Relaxed structures: C2/m As2Te3(201) on Fm-3m SnF3(100)

3 cells of As2Te3(201) on 4 of SnF3(100), with [010] along [011]; the film is strained by +1.8% and −4.7% in the plane and +0.5% along its normal. The learned potential PET-MAD placed the film on the substrate, for up to three pairs of terminations. DFT then relaxed up to 6 Å on each side of the interface, with the rest of the substrate held and the rest of the film rigid, and the same atoms of each slab alone.

The interface (48 As, 120 F, 40 Sn and 72 Te atoms), relaxed in r2SCAN+rVV10:
280
Lattice="-12.279 0 0 -6.1395 -12.279 0 0 0 57.6" pbc="T T F"
F -12.333 -12.08 7.108
F -6.193 -12.08 7.108
F -12.333 -5.941 7.108
F -6.193 -5.941 7.108
F -10.862 -7.882 8.728
F -4.723 -7.882 8.728
F -10.862 -1.743 8.728
F -4.723 -1.743 8.728
Sn -15.337 -9.652 8.791
Sn -9.198 -9.652 8.791
F -13.712 -7.893 8.765
F -7.572 -7.893 8.765
Sn -9.198 -3.512 8.791
Sn -3.058 -3.512 8.791
F -7.572 -1.754 8.765
F -1.433 -1.754 8.765
Sn -12.288 -6.486 8.937
Sn -6.148 -6.486 8.937
Sn -12.288 -0.346 8.937
Sn -6.148 -0.346 8.937
F -17.019 -11.251 9.4
F -13.7 -11.26 9.438
F -10.879 -11.251 9.4
F -7.561 -11.26 9.438
F -13.7 -5.12 9.438
F -10.879 -5.111 9.4
F -7.561 -5.12 9.438
F -4.74 -5.111 9.4
F -15.35 -9.232 10.934
F -9.21 -9.232 10.934
F -12.268 -6.984 10.86
F -6.128 -6.984 10.86
F -9.21 -3.092 10.934
F -3.071 -3.092 10.934
F -12.268 -0.845 10.86
F -6.128 -0.845 10.86
F -16.751 -10.612 12.963
F -13.947 -10.612 12.963
F -10.612 -10.612 12.963
F -7.807 -10.612 12.963
Sn -15.349 -9.209 12.963
Sn -9.209 -9.209 12.963
F -13.947 -7.807 12.963
F -10.612 -7.807 12.963
F -7.807 -7.807 12.963
F -4.472 -7.807 12.963
Sn -12.279 -6.139 12.963
Sn -6.139 -6.139 12.963
F -13.947 -4.472 12.963
F -10.612 -4.472 12.963
F -7.807 -4.472 12.963
F -4.472 -4.472 12.963
Sn -9.209 -3.07 12.963
Sn -3.07 -3.07 12.963
F -10.612 -1.667 12.963
F -7.807 -1.667 12.963
F -4.472 -1.667 12.963
F -1.667 -1.667 12.963
Sn -6.139 0 12.963
Sn 0 0 12.963
F -15.349 -9.209 14.946
F -9.209 -9.209 14.946
F -9.209 -3.07 14.946
F -3.07 -3.07 14.946
F -12.279 -6.139 15.322
F -6.139 -6.139 15.322
F -6.139 0 15.322
F 0 0 15.322
F -17.016 -10.877 17.305
F -13.681 -10.877 17.305
F -10.877 -10.877 17.305
F -7.542 -10.877 17.305
Sn -15.349 -9.209 17.305
Sn -9.209 -9.209 17.305
F -13.681 -7.542 17.305
F -10.877 -7.542 17.305
F -7.542 -7.542 17.305
F -4.737 -7.542 17.305
Sn -12.279 -6.139 17.305
Sn -6.139 -6.139 17.305
F -13.681 -4.737 17.305
F -10.877 -4.737 17.305
F -7.542 -4.737 17.305
F -4.737 -4.737 17.305
Sn -9.209 -3.07 17.305
Sn -3.07 -3.07 17.305
F -10.877 -1.402 17.305
F -7.542 -1.402 17.305
F -4.737 -1.402 17.305
F -1.402 -1.402 17.305
Sn -6.139 0 17.305
Sn 0 0 17.305
F -12.279 -6.139 19.288
F -6.139 -6.139 19.288
F -6.139 0 19.288
F 0 0 19.288
F -15.349 -9.209 19.663
F -9.209 -9.209 19.663
F -9.209 -3.07 19.663
F -3.07 -3.07 19.663
F -16.751 -10.612 21.646
F -13.947 -10.612 21.646
F -10.612 -10.612 21.646
F -7.807 -10.612 21.646
Sn -15.349 -9.209 21.646
Sn -9.209 -9.209 21.646
F -13.947 -7.807 21.646
F -10.612 -7.807 21.646
F -7.807 -7.807 21.646
F -4.472 -7.807 21.646
Sn -12.279 -6.139 21.646
Sn -6.139 -6.139 21.646
F -13.947 -4.472 21.646
F -10.612 -4.472 21.646
F -7.807 -4.472 21.646
F -4.472 -4.472 21.646
Sn -9.209 -3.07 21.646
Sn -3.07 -3.07 21.646
F -10.612 -1.667 21.646
F -7.807 -1.667 21.646
F -4.472 -1.667 21.646
F -1.667 -1.667 21.646
Sn -6.139 0 21.646
Sn 0 0 21.646
F -15.351 -9.106 23.623
F -9.204 -9.201 23.661
F -3.054 -3.172 23.655
F -9.204 -3.048 23.682
F -12.472 -11.501 23.833
F -5.845 -11.538 23.832
F -12.452 -5.785 23.882
F -5.785 -5.833 23.871
F -4.595 -1.157 24.671
F -1.439 -1.179 24.685
F -7.375 -1.319 25.324
F -10.944 -1.323 25.375
Sn -12.058 -12.241 25.616
Sn -6.266 -12.243 25.626
F -7.493 -4.465 25.617
F -10.589 -10.832 25.742
F -7.74 -10.835 25.713
F -11.062 -7.275 25.706
F -7.272 -7.279 25.657
F -10.834 -4.46 25.726
Sn -3.03 -2.555 25.722
F -13.868 -7.171 25.797
Sn -5.99 -5.795 25.837
F -13.685 -4.313 25.785
F -4.649 -4.318 25.798
Sn -9.156 -2.84 25.834
Sn -9.164 -9.115 25.896
Sn -15.304 -8.835 25.924
F -4.471 -7.178 25.871
Sn -12.346 -5.791 25.857
F -17.319 -10.958 26.421
F -13.293 -10.975 26.426
F -5.271 -0.841 27.209
F -0.787 -0.813 27.229
F -12.374 -5.79 27.775
F -6.056 -5.751 27.753
Te -15.283 -8.964 29.044
Te -11.207 -9.036 28.966
Te -7.087 -9.033 28.963
Te -11.146 -0.178 29.634
Te -7.146 -0.177 29.635
Te -3.011 -0.192 29.573
As -11.17 -6.83 30.343
As -7.124 -6.83 30.345
As -15.286 -6.769 30.405
Te -13.239 -3.55 30.441
Te -5.051 -3.549 30.441
Te -9.144 -3.541 30.466
As -9.147 -10.002 30.75
As -13.208 -10.019 30.886
As -5.084 -10.017 30.882
As -5.045 -0.795 31.422
As -0.968 -0.796 31.421
As -9.146 -0.775 31.463
Te -9.148 -7.391 32.069
Te -13.21 -7.338 32.083
Te -5.08 -7.34 32.083
As -11.204 -3.924 32.245
As -7.085 -3.923 32.246
As -3.005 -3.914 32.217
Te -15.286 -10.589 32.719
Te -11.184 -10.603 32.687
Te -7.106 -10.604 32.685
Te -11.22 -1.579 33.434
Te -7.075 -1.579 33.437
Te -3.006 -1.557 33.392
Te -13.239 -4.66 34.706
Te -9.146 -4.66 34.706
Te -5.053 -4.66 34.706
Te -15.287 -7.924 35.364
Te -11.194 -7.924 35.364
Te -7.101 -7.924 35.364
As -13.239 -2.336 35.933
As -9.146 -2.336 35.933
As -5.053 -2.336 35.933
Te -17.333 -11.272 36.123
Te -13.24 -11.272 36.123
Te -9.147 -11.272 36.123
As -11.195 -5.503 36.636
As -7.102 -5.503 36.636
As -3.009 -5.503 36.636
As -13.241 -8.565 37.198
As -9.148 -8.565 37.198
As -5.055 -8.565 37.198
Te -11.192 -2.794 37.709
Te -7.099 -2.794 37.709
Te -3.006 -2.794 37.709
As -15.287 -11.732 37.898
As -11.194 -11.732 37.898
As -7.101 -11.732 37.898
Te -13.239 -6.142 38.472
Te -9.146 -6.142 38.472
Te -5.053 -6.142 38.472
Te -15.287 -9.409 39.128
Te -11.194 -9.409 39.128
Te -7.101 -9.409 39.128
Te -11.193 -0.25 40.412
Te -7.1 -0.25 40.412
Te -3.007 -0.25 40.412
Te -13.241 -3.515 41.071
Te -9.148 -3.515 41.071
Te -5.055 -3.515 41.071
As -17.332 -10.205 41.64
As -13.239 -10.205 41.64
As -9.146 -10.205 41.64
Te -15.286 -6.863 41.83
Te -11.193 -6.863 41.83
Te -7.1 -6.863 41.83
As -9.148 -1.093 42.343
As -5.055 -1.093 42.343
As -0.962 -1.093 42.343
As -11.195 -4.155 42.905
As -7.101 -4.155 42.905
As -3.008 -4.155 42.905
Te -15.285 -10.663 43.415
Te -11.192 -10.663 43.415
Te -7.099 -10.663 43.415
As -13.24 -7.322 43.605
As -9.147 -7.322 43.605
As -5.054 -7.322 43.605
Te -11.193 -1.733 44.178
Te -7.1 -1.733 44.178
Te -3.007 -1.733 44.178
Te -13.24 -4.999 44.835
Te -9.147 -4.999 44.835
Te -5.054 -4.999 44.835
Te -15.281 -8.037 46.161
Te -11.188 -8.037 46.161
Te -7.095 -8.037 46.161
Te -17.327 -11.271 46.776
Te -13.234 -11.271 46.776
Te -9.141 -11.271 46.776
As -11.188 -5.716 47.382
As -7.095 -5.716 47.382
As -3.002 -5.716 47.382
Te -13.232 -2.346 47.394
Te -9.139 -2.346 47.394
Te -5.046 -2.346 47.394
As -13.245 -8.891 48.082
As -9.152 -8.891 48.082
As -5.059 -8.891 48.082
As -15.29 -11.937 48.648
As -11.197 -11.937 48.648
As -7.104 -11.937 48.648
As -11.185 -2.823 49.1
As -7.092 -2.823 49.1
As -2.999 -2.823 49.1
Te -13.244 -6.059 49.159
Te -9.151 -6.059 49.159
Te -5.058 -6.059 49.159
Te -15.281 -9.518 49.944
Te -11.188 -9.518 49.944
Te -7.095 -9.518 49.944
Te -11.185 -0.624 50.483
Te -7.092 -0.624 50.483
Te -2.999 -0.624 50.483

The strained slab of C2/m As2Te3(201) alone (48 As and 72 Te atoms), relaxed in r2SCAN+rVV10:
120
Lattice="-12.279 0 0 -6.1395 -12.279 0 0 0 34.56" pbc="T T F"
Te -15.288 -8.928 6.493
Te -11.196 -8.929 6.493
Te -7.103 -8.929 6.493
Te -11.195 -0.142 7.083
Te -7.102 -0.143 7.082
Te -3.009 -0.142 7.082
As -15.289 -6.804 7.953
As -11.195 -6.805 7.953
As -7.102 -6.805 7.954
Te -13.241 -3.553 7.964
Te -9.148 -3.555 7.963
Te -5.054 -3.554 7.963
As -13.242 -9.965 8.293
As -9.149 -9.965 8.293
As -5.055 -9.964 8.293
As -9.148 -0.753 8.927
As -5.055 -0.752 8.928
As -0.963 -0.751 8.928
Te -13.241 -7.383 9.654
Te -9.148 -7.383 9.655
Te -5.055 -7.382 9.655
As -11.192 -3.909 9.742
As -7.099 -3.908 9.742
As -3.006 -3.909 9.742
Te -15.288 -10.58 10.178
Te -11.195 -10.579 10.178
Te -7.101 -10.578 10.178
Te -11.195 -1.541 10.894
Te -7.102 -1.54 10.895
Te -3.009 -1.541 10.894
Te -13.243 -4.631 12.214
Te -9.15 -4.631 12.214
Te -5.057 -4.631 12.214
Te -15.291 -7.895 12.873
Te -11.198 -7.895 12.873
Te -7.105 -7.895 12.873
As -13.243 -2.307 13.442
As -9.15 -2.307 13.442
As -5.057 -2.307 13.442
Te -17.336 -11.243 13.632
Te -13.243 -11.243 13.632
Te -9.15 -11.243 13.632
As -11.198 -5.474 14.144
As -7.105 -5.474 14.144
As -3.012 -5.474 14.144
As -13.245 -8.536 14.707
As -9.152 -8.536 14.707
As -5.059 -8.536 14.707
Te -11.196 -2.765 15.217
Te -7.103 -2.765 15.217
Te -3.01 -2.765 15.217
As -15.291 -11.703 15.407
As -11.197 -11.703 15.407
As -7.104 -11.703 15.407
Te -13.243 -6.113 15.98
Te -9.15 -6.113 15.98
Te -5.057 -6.113 15.98
Te -15.29 -9.38 16.636
Te -11.197 -9.38 16.636
Te -7.104 -9.38 16.636
Te -11.197 -0.221 17.921
Te -7.104 -0.221 17.921
Te -3.01 -0.221 17.921
Te -13.244 -3.486 18.579
Te -9.151 -3.486 18.579
Te -5.058 -3.486 18.579
As -17.336 -10.176 19.148
As -13.243 -10.176 19.148
As -9.15 -10.176 19.148
Te -15.29 -6.833 19.339
Te -11.197 -6.833 19.339
Te -7.104 -6.833 19.339
As -9.152 -1.064 19.851
As -5.059 -1.064 19.851
As -0.966 -1.064 19.851
As -11.198 -4.126 20.413
As -7.105 -4.126 20.413
As -3.012 -4.126 20.413
Te -15.289 -10.634 20.924
Te -11.196 -10.634 20.924
Te -7.103 -10.634 20.924
As -13.244 -7.293 21.113
As -9.151 -7.293 21.113
As -5.058 -7.293 21.113
Te -11.196 -1.704 21.687
Te -7.103 -1.704 21.687
Te -3.01 -1.704 21.687
Te -13.244 -4.97 22.343
Te -9.151 -4.97 22.343
Te -5.058 -4.97 22.343
Te -15.285 -8.008 23.67
Te -11.192 -8.008 23.67
Te -7.098 -8.008 23.67
Te -17.331 -11.242 24.285
Te -13.238 -11.242 24.285
Te -9.145 -11.242 24.285
As -11.192 -5.687 24.89
As -7.099 -5.687 24.89
As -3.006 -5.687 24.89
Te -13.236 -2.317 24.902
Te -9.143 -2.317 24.902
Te -5.05 -2.317 24.902
As -13.249 -8.862 25.591
As -9.156 -8.862 25.591
As -5.062 -8.862 25.591
As -15.294 -11.908 26.156
As -11.201 -11.908 26.156
As -7.108 -11.908 26.156
As -11.188 -2.794 26.608
As -7.095 -2.794 26.608
As -3.002 -2.794 26.608
Te -13.248 -6.03 26.667
Te -9.155 -6.03 26.667
Te -5.062 -6.03 26.667
Te -15.285 -9.489 27.452
Te -11.192 -9.489 27.452
Te -7.099 -9.489 27.452
Te -11.189 -0.595 27.992
Te -7.096 -0.595 27.992
Te -3.003 -0.595 27.992
